Relaxed structures: P63/mmc Ti(0001) on F-43m GaSb(110)

11 cells of Ti(0001) on 3 of GaSb(110), with [5-4-10] along [1-1-2]; the film is strained by +1.6% and −4.7% in the plane and +0.6% along its normal. The learned potential PET-MAD placed the film on the substrate, for up to three pairs of terminations. DFT then relaxed up to 6 Å on each side of the interface, with the rest of the substrate held and the rest of the film rigid, and the same atoms of each slab alone.

The interface (Ga33Sb33Ti55), relaxed in r2SCAN+rVV10:
121
Lattice="4.3202 6.1097 0 -8.6404 6.1097 0 0 0 48" pbc="T T F"
Sb -2.166 1.736 7.333
Sb -6.486 7.846 7.333
Sb -2.166 7.846 7.333
Ga -0.007 0.458 8.113
Ga -4.328 6.568 8.113
Ga -0.007 6.568 8.113
Ga -2.155 3.026 9.67
Ga -6.476 9.136 9.67
Ga -2.156 9.136 9.67
Sb -4.317 4.568 9.798
Sb 0.003 4.568 9.798
Sb -4.317 10.677 9.798
Ga 0.003 0.015 11.941
Sb -2.157 1.552 11.905
Ga -4.317 6.124 11.941
Ga 0.003 6.124 11.941
Sb -6.477 7.662 11.905
Sb -2.157 7.662 11.905
Ga -2.16 3.055 14.087
Ga 2.16 3.055 14.087
Sb -4.32 4.582 14.087
Sb 0 4.582 14.087
Ga -2.16 9.165 14.087
Sb -4.32 10.692 14.087
Ga 0 0 16.247
Sb -2.16 1.527 16.247
Ga -4.32 6.11 16.247
Ga 0 6.11 16.247
Sb -6.48 7.637 16.247
Sb -2.16 7.637 16.247
Ga -2.16 3.055 18.407
Ga 2.16 3.055 18.407
Sb -4.32 4.582 18.407
Sb 0 4.582 18.407
Ga -2.16 9.165 18.407
Sb -4.32 10.692 18.407
Ga 0 0 20.567
Sb -2.16 1.527 20.567
Ga -4.32 6.11 20.567
Ga 0 6.11 20.567
Sb -6.48 7.637 20.567
Sb -2.16 7.637 20.567
Ga -2.16 3.055 22.727
Ga 2.16 3.055 22.727
Sb -4.32 4.582 22.727
Sb 0 4.582 22.727
Ga -2.16 9.165 22.727
Sb -4.32 10.692 22.727
Sb -2.175 7.549 24.804
Ga 0.007 0.008 24.908
Sb -2.144 1.561 24.898
Ga -4.366 6.08 24.893
Ga 0.031 6.127 24.856
Sb -6.486 7.656 24.896
Ga -2.202 9.053 26.917
Ga -2.15 3.123 27.046
Ga 2.159 3.149 27
Sb -4.395 4.532 27.047
Sb 0.005 4.684 27.052
Sb -4.261 10.686 27.087
Sb -1.873 1.578 29.161
Sb -2.267 7.593 29.188
Ga 0.059 6.089 29.295
Sb -6.698 7.937 29.287
Ga -4.948 5.596 29.37
Ga -3.702 11.282 29.601
Ti -0.221 1.324 31.339
Ti -4.093 8.115 31.263
Ti -1.679 9.703 31.328
Ti -0.689 4.162 31.384
Ti 1.683 5.895 31.428
Ti -3.182 2.566 31.453
Ti -6.287 6.289 31.494
Ti -3.449 5.346 31.556
Ti -1.07 6.932 31.592
Ti 1.999 3.104 31.676
Ti -4.25 10.791 31.976
Ti -1.452 2.627 33.623
Ti -2.399 8.197 33.629
Ti -4.305 3.684 33.657
Ti 0.819 4.34 33.733
Ti -4.606 6.534 33.742
Ti -7.462 7.518 33.749
Ti -1.858 5.337 33.758
Ti 3.092 6.009 33.842
Ti 0.509 7.075 33.79
Ti -5.059 9.169 33.88
Ti -2.514 10.917 33.886
Ti -0.346 1.395 36.117
Ti -3.095 2.506 36.117
Ti 2.011 3.062 36.117
Ti -0.739 4.173 36.117
Ti -3.488 5.283 36.117
Ti 1.618 5.839 36.117
Ti -6.237 6.394 36.117
Ti -1.131 6.95 36.117
Ti -3.881 8.06 36.117
Ti -1.524 9.727 36.117
Ti -4.273 10.838 36.117
Ti -1.54 2.631 38.484
Ti -4.289 3.742 38.484
Ti 0.816 4.297 38.484
Ti -1.933 5.408 38.484
Ti 3.173 5.963 38.484
Ti -4.682 6.519 38.484
Ti 0.424 7.074 38.484
Ti -7.431 7.63 38.484
Ti -2.326 8.185 38.484
Ti -5.075 9.296 38.484
Ti -2.718 10.962 38.484
Ti -0.401 1.376 40.674
Ti -3.15 2.487 40.674
Ti 1.956 3.042 40.674
Ti -0.794 4.153 40.674
Ti -3.543 5.264 40.674
Ti 1.563 5.82 40.674
Ti -6.292 6.375 40.674
Ti -1.186 6.93 40.674
Ti -3.936 8.041 40.674
Ti -1.579 9.708 40.674
Ti -4.328 10.818 40.674

The strained slab of P63/mmc Ti(0001) alone (Ti55), relaxed in r2SCAN+rVV10:
55
Lattice="4.3202 6.1097 0 -8.6404 6.1097 0 0 0 22.4" pbc="T T F"
Ti -0.387 1.373 6.644
Ti -3.134 2.484 6.649
Ti 1.971 3.039 6.647
Ti -0.777 4.15 6.648
Ti -3.528 5.261 6.646
Ti 1.578 5.816 6.645
Ti -6.277 6.372 6.649
Ti -1.171 6.928 6.648
Ti -3.92 8.037 6.645
Ti -1.565 9.703 6.645
Ti -4.312 10.816 6.648
Ti -1.559 2.611 8.824
Ti -4.311 3.722 8.822
Ti 0.798 4.278 8.823
Ti -1.954 5.388 8.823
Ti 3.152 5.945 8.822
Ti -4.701 6.5 8.823
Ti 0.404 7.053 8.824
Ti -7.454 7.61 8.823
Ti -2.347 8.166 8.823
Ti -5.095 9.275 8.823
Ti -2.737 10.942 8.825
Ti -0.364 1.387 11.202
Ti -3.113 2.498 11.202
Ti 1.993 3.053 11.202
Ti -0.756 4.164 11.202
Ti -3.506 5.275 11.202
Ti 1.6 5.83 11.202
Ti -6.255 6.386 11.202
Ti -1.149 6.941 11.202
Ti -3.898 8.052 11.202
Ti -1.542 9.718 11.202
Ti -4.291 10.829 11.202
Ti -1.558 2.622 13.569
Ti -4.307 3.733 13.569
Ti 0.799 4.289 13.569
Ti -1.95 5.399 13.569
Ti 3.155 5.955 13.569
Ti -4.7 6.51 13.569
Ti 0.406 7.066 13.569
Ti -7.449 7.621 13.569
Ti -2.343 8.177 13.569
Ti -5.093 9.287 13.569
Ti -2.736 10.954 13.569
Ti -0.419 1.368 15.759
Ti -3.168 2.479 15.759
Ti 1.938 3.034 15.759
Ti -0.811 4.145 15.759
Ti -3.56 5.256 15.759
Ti 1.545 5.811 15.759
Ti -6.31 6.367 15.759
Ti -1.204 6.922 15.759
Ti -3.953 8.033 15.759
Ti -1.597 9.699 15.759
Ti -4.346 10.81 15.759
